Relaxed structures: R-3 MgTiO3(01-12) on R-3m SrCN2(01-12)

3 cells of MgTiO3(01-12) on 4 of SrCN2(01-12), with [01-1-1] along [01-1-1]; the film is strained by +4.5% and +1.6% in the plane and −2.2% along its normal. The learned potential PET-MAD placed the film on the substrate, for up to three pairs of terminations. DFT then relaxed up to 6 Å on each side of the interface, with the rest of the substrate held and the rest of the film rigid, and the same atoms of each slab alone.

The interface (24 C, 30 Mg, 48 N, 90 O, 24 Sr and 30 Ti atoms), relaxed in r2SCAN+rVV10:
246
Lattice="0 5.533 0 -15.8087 0 0 0 0 48" pbc="T T F"
N -15.807 2.302 6.731
N -11.855 2.302 6.731
N -7.903 2.302 6.731
N -3.95 2.302 6.731
C -15.806 1.136 7.084
C -11.854 1.136 7.084
C -7.902 1.136 7.084
C -3.95 1.136 7.084
Sr -13.829 3.843 7.128
Sr -9.877 3.843 7.128
Sr -5.925 3.843 7.128
Sr -1.973 3.843 7.128
N -15.805 5.491 7.467
N -11.853 5.491 7.467
N -7.901 5.491 7.467
N -3.949 5.491 7.467
N -13.834 3.756 9.692
N -9.881 3.756 9.692
N -5.929 3.756 9.692
N -1.977 3.756 9.692
Sr -11.856 5.396 10.128
Sr -7.904 5.396 10.128
Sr -3.952 5.396 10.128
Sr 0.001 5.396 10.128
C -13.834 2.625 10.167
C -9.882 2.625 10.167
C -5.929 2.625 10.167
C -1.977 2.625 10.167
N -13.833 1.496 10.647
N -9.881 1.496 10.647
N -5.929 1.496 10.647
N -1.977 1.496 10.647
N -11.857 5.188 12.761
N -7.904 5.188 12.761
N -3.952 5.188 12.761
N 0 5.188 12.761
Sr -13.833 1.298 13.269
Sr -9.88 1.298 13.269
Sr -5.928 1.298 13.269
Sr -1.976 1.298 13.269
C -11.857 4.065 13.269
C -7.904 4.065 13.269
C -3.952 4.065 13.269
C 0 4.065 13.269
N -11.857 2.942 13.777
N -7.904 2.942 13.777
N -3.952 2.942 13.777
N 0 2.942 13.777
N -13.833 1.066 15.879
N -9.88 1.066 15.879
N -5.928 1.066 15.879
N -1.976 1.066 15.879
Sr -11.857 2.71 16.387
Sr -7.904 2.71 16.387
Sr -3.952 2.71 16.387
Sr 0 2.71 16.387
C -13.833 5.476 16.387
C -9.88 5.476 16.387
C -5.928 5.476 16.387
C -1.976 5.476 16.387
N -13.833 4.354 16.895
N -9.88 4.354 16.895
N -5.928 4.354 16.895
N -1.976 4.354 16.895
N -11.844 2.285 18.937
N -7.806 2.475 19.046
N -0.134 2.63 19.014
N -3.907 2.798 19.087
C -15.759 1.455 19.333
C -3.968 1.602 19.368
Sr -1.941 4.426 19.421
C -11.858 1.199 19.514
C -7.925 1.331 19.485
Sr -13.777 4.022 19.488
Sr -5.948 4.291 19.492
Sr -9.934 3.936 19.646
N -15.585 0.302 19.71
N -4.025 0.424 19.696
N -8.033 0.193 19.943
N -11.873 0.113 20.097
N -13.607 2.643 21.801
N -1.934 5.043 21.971
N -10.006 2.351 22.055
Sr -15.708 1.177 22.212
Sr -3.867 1.203 22.287
C -14.044 3.654 22.335
N -5.541 4.728 22.29
C -1.833 3.912 22.388
Sr -7.935 0.593 22.526
C -9.99 3.467 22.549
Sr -12.053 0.566 22.726
C -5.861 3.607 22.65
N -1.748 2.734 22.777
N -14.484 4.71 22.794
N -6.172 2.461 23.008
N -9.983 4.641 22.959
O -8.491 1.545 24.733
O -3.405 1.513 24.694
O -13.743 1.569 24.668
O -7.639 4.309 24.693
O -12.727 4.285 24.775
O -2.559 4.3 24.802
Mg -14.62 5.005 24.926
Ti -7.021 2.628 25.043
Ti -1.938 2.633 24.968
Mg -9.523 5.047 25.02
Mg -4.287 5.155 25.2
Ti -12.323 2.605 25.333
O -0.52 0.957 25.384
O -11.065 1.015 25.48
O -0.07 3.515 25.624
O -5.811 0.988 25.663
O -5.319 3.559 25.801
O -10.527 3.509 25.866
Ti -15.018 2.008 26.303
Ti -9.535 2.07 26.444
Mg -1.612 5.089 26.417
Ti -4.388 2.09 26.48
Mg -6.952 5.063 26.489
Mg -12.151 5.173 26.503
O -2.565 2.709 26.806
O -7.818 2.825 26.839
O -14.147 0.09 26.873
O -8.881 0.123 26.921
O -13.156 2.742 26.912
O -3.555 0.15 26.986
O -15.602 1.936 28.086
O -10.293 1.942 28.174
O -5.035 1.982 28.212
O -11.321 4.794 28.298
O -6.046 4.797 28.303
O -0.771 4.785 28.262
Mg -12.183 2.774 28.644
Mg -6.921 2.778 28.62
Mg -1.664 2.77 28.588
Ti -14.851 5.518 28.585
Ti -9.582 5.527 28.629
Ti -4.307 5.516 28.648
O -13.829 4.139 29.315
O -8.556 4.139 29.324
O -3.276 4.129 29.324
O -13.252 1.153 29.394
O -7.978 1.157 29.405
O -2.705 1.158 29.428
Mg -14.861 2.546 30.096
Mg -9.591 2.546 30.096
Mg -4.322 2.546 30.096
Ti -12.198 5.311 30.084
Ti -6.929 5.311 30.084
Ti -1.659 5.311 30.084
O -15.756 0.541 30.399
O -10.487 0.541 30.399
O -5.217 0.541 30.399
O -11.508 3.333 30.494
O -6.238 3.333 30.494
O -0.969 3.333 30.494
O -12.901 5.149 31.809
O -7.631 5.149 31.809
O -2.362 5.149 31.809
O -13.927 2.405 31.904
O -8.658 2.405 31.904
O -3.388 2.405 31.904
Mg -14.822 0.4 32.208
Mg -9.552 0.4 32.208
Mg -4.282 0.4 32.208
Ti -12.215 3.17 32.217
Ti -6.945 3.17 32.217
Ti -1.676 3.17 32.217
O -11.184 1.775 32.912
O -5.915 1.775 32.912
O -0.645 1.775 32.912
O -10.595 4.331 32.999
O -5.326 4.331 32.999
O -0.056 4.331 32.999
Mg -12.226 0.172 33.705
Mg -6.956 0.172 33.705
Mg -1.687 0.172 33.705
Ti -14.833 2.937 33.693
Ti -9.563 2.937 33.693
Ti -4.294 2.937 33.693
O -13.121 3.701 34.008
O -7.852 3.701 34.008
O -2.582 3.701 34.008
O -14.143 0.959 34.102
O -8.873 0.959 34.102
O -3.603 0.959 34.102
O -15.536 2.775 35.418
O -10.266 2.775 35.418
O -4.997 2.775 35.418
O -11.292 0.032 35.513
O -6.023 0.032 35.513
O -0.753 0.032 35.513
Ti -14.85 0.796 35.826
Ti -9.58 0.796 35.826
Ti -4.311 0.796 35.826
Mg -12.187 3.559 35.817
Mg -6.917 3.559 35.817
Mg -1.647 3.559 35.817
O -13.819 4.934 36.521
O -8.55 4.934 36.521
O -3.28 4.934 36.521
O -13.231 1.964 36.587
O -7.961 1.964 36.587
O -2.692 1.964 36.587
Ti -12.207 0.583 37.294
Ti -6.937 0.583 37.294
Ti -1.668 0.583 37.294
Mg -14.849 3.32 37.283
Mg -9.58 3.32 37.283
Mg -4.31 3.32 37.283
O -15.744 1.32 37.624
O -10.474 1.32 37.624
O -5.205 1.32 37.624
O -11.467 4.129 37.747
O -6.198 4.129 37.747
O -0.928 4.129 37.747
O -12.931 0.458 38.975
O -7.661 0.458 38.975
O -2.392 0.458 38.975
O -13.924 3.308 39.06
O -8.654 3.308 39.06
O -3.384 3.308 39.06
Mg -14.886 1.084 39.471
Mg -9.617 1.084 39.471
Mg -4.347 1.084 39.471
Ti -12.067 4.024 39.503
Ti -6.798 4.024 39.503
Ti -1.528 4.024 39.503
O -11.197 2.544 40.207
O -5.927 2.544 40.207
O -0.657 2.544 40.207
O -10.692 5.117 40.333
O -5.422 5.117 40.333
O -0.153 5.117 40.333
Ti -14.605 3.56 40.743
Ti -9.335 3.56 40.743
Ti -4.066 3.56 40.743
Mg -12.354 0.96 40.854
Mg -7.084 0.96 40.854
Mg -1.815 0.96 40.854
O -13.185 4.594 41.167
O -7.915 4.594 41.167
O -2.646 4.594 41.167
O -14.067 1.915 41.251
O -8.798 1.915 41.251
O -3.528 1.915 41.251

The strained slab of R-3 MgTiO3(01-12) alone (30 Mg, 90 O and 30 Ti atoms), relaxed in r2SCAN+rVV10:
150
Lattice="0 5.533 0 -15.8087 0 0 0 0 30.24" pbc="T T F"
O -12.959 4.199 6.83
O -7.69 4.199 6.83
O -2.42 4.199 6.83
O -13.872 1.519 6.907
O -8.602 1.519 6.907
O -3.333 1.519 6.907
Mg -14.683 5.148 7.219
Mg -9.413 5.149 7.219
Mg -4.144 5.149 7.219
Ti -12.445 2.542 7.337
Ti -7.175 2.543 7.337
Ti -1.905 2.542 7.337
O -11.097 0.998 7.737
O -5.828 0.998 7.737
O -0.558 0.998 7.737
O -10.576 3.571 7.878
O -5.307 3.57 7.878
O -0.037 3.57 7.878
Ti -14.983 2.087 8.567
Ti -9.713 2.087 8.567
Ti -4.444 2.087 8.567
Mg -12.154 5.028 8.599
Mg -6.885 5.028 8.6
Mg -1.615 5.028 8.6
O -13.124 2.791 9.023
O -7.855 2.791 9.023
O -2.585 2.791 9.023
O -14.104 0.116 9.099
O -8.835 0.116 9.099
O -3.565 0.116 9.099
O -15.58 1.976 10.325
O -10.31 1.976 10.325
O -5.041 1.976 10.325
O -11.305 4.794 10.447
O -6.035 4.794 10.447
O -0.766 4.794 10.447
Mg -12.198 2.776 10.798
Mg -6.928 2.776 10.798
Mg -1.658 2.776 10.798
Ti -14.836 5.521 10.78
Ti -9.567 5.521 10.78
Ti -4.297 5.521 10.78
O -13.815 4.137 11.486
O -8.546 4.137 11.486
O -3.276 4.137 11.486
O -13.247 1.161 11.574
O -7.977 1.161 11.574
O -2.708 1.161 11.574
Ti -12.192 5.316 12.247
Ti -6.922 5.316 12.247
Ti -1.653 5.316 12.247
Mg -14.854 2.551 12.258
Mg -9.585 2.551 12.258
Mg -4.315 2.551 12.258
O -15.75 0.547 12.562
O -10.48 0.547 12.562
O -5.211 0.547 12.562
O -11.501 3.338 12.656
O -6.232 3.338 12.656
O -0.962 3.338 12.656
O -12.895 5.154 13.972
O -7.625 5.154 13.972
O -2.355 5.154 13.972
O -13.921 2.41 14.066
O -8.651 2.41 14.066
O -3.382 2.41 14.066
Mg -14.815 0.405 14.371
Mg -9.545 0.405 14.371
Mg -4.276 0.405 14.371
Ti -12.208 3.175 14.38
Ti -6.939 3.175 14.38
Ti -1.669 3.175 14.38
O -11.178 1.78 15.075
O -5.908 1.78 15.075
O -0.639 1.78 15.075
O -10.589 4.336 15.161
O -5.319 4.336 15.161
O -0.05 4.336 15.161
Mg -12.219 0.177 15.867
Mg -6.95 0.177 15.867
Mg -1.68 0.177 15.867
Ti -14.826 2.942 15.856
Ti -9.557 2.942 15.856
Ti -4.287 2.942 15.856
O -13.115 3.706 16.17
O -7.845 3.706 16.17
O -2.576 3.706 16.17
O -14.136 0.964 16.265
O -8.867 0.964 16.265
O -3.597 0.964 16.265
O -15.529 2.78 17.581
O -10.26 2.78 17.581
O -4.99 2.78 17.581
O -11.286 0.037 17.675
O -6.016 0.037 17.675
O -0.747 0.037 17.675
Ti -14.843 0.801 17.989
Ti -9.574 0.801 17.989
Ti -4.304 0.801 17.989
Mg -12.18 3.564 17.98
Mg -6.911 3.564 17.98
Mg -1.641 3.564 17.98
O -13.224 1.969 18.75
O -7.955 1.969 18.75
O -2.685 1.969 18.75
O -13.813 4.939 18.684
O -8.543 4.939 18.684
O -3.274 4.939 18.684
Mg -14.843 3.325 19.446
Mg -9.573 3.325 19.446
Mg -4.304 3.325 19.446
Ti -12.201 0.588 19.457
Ti -6.931 0.588 19.457
Ti -1.661 0.588 19.457
O -15.737 1.325 19.787
O -10.468 1.325 19.787
O -5.198 1.325 19.787
O -11.461 4.134 19.909
O -6.191 4.134 19.909
O -0.922 4.134 19.909
O -12.924 0.463 21.137
O -7.655 0.463 21.137
O -2.385 0.463 21.137
O -13.917 3.313 21.223
O -8.648 3.313 21.223
O -3.378 3.313 21.223
Mg -14.88 1.089 21.634
Mg -9.61 1.089 21.634
Mg -4.341 1.089 21.634
Ti -12.061 4.029 21.666
Ti -6.791 4.029 21.666
Ti -1.521 4.029 21.666
O -11.19 2.549 22.37
O -5.921 2.549 22.37
O -0.651 2.549 22.37
O -10.685 5.122 22.496
O -5.416 5.122 22.496
O -0.146 5.122 22.496
Ti -14.598 3.565 22.906
Ti -9.329 3.565 22.906
Ti -4.059 3.565 22.906
Mg -12.347 0.966 23.017
Mg -7.078 0.966 23.017
Mg -1.808 0.966 23.017
O -13.178 4.599 23.329
O -7.909 4.599 23.329
O -2.639 4.599 23.329
O -14.061 1.92 23.414
O -8.791 1.92 23.414
O -3.522 1.92 23.414
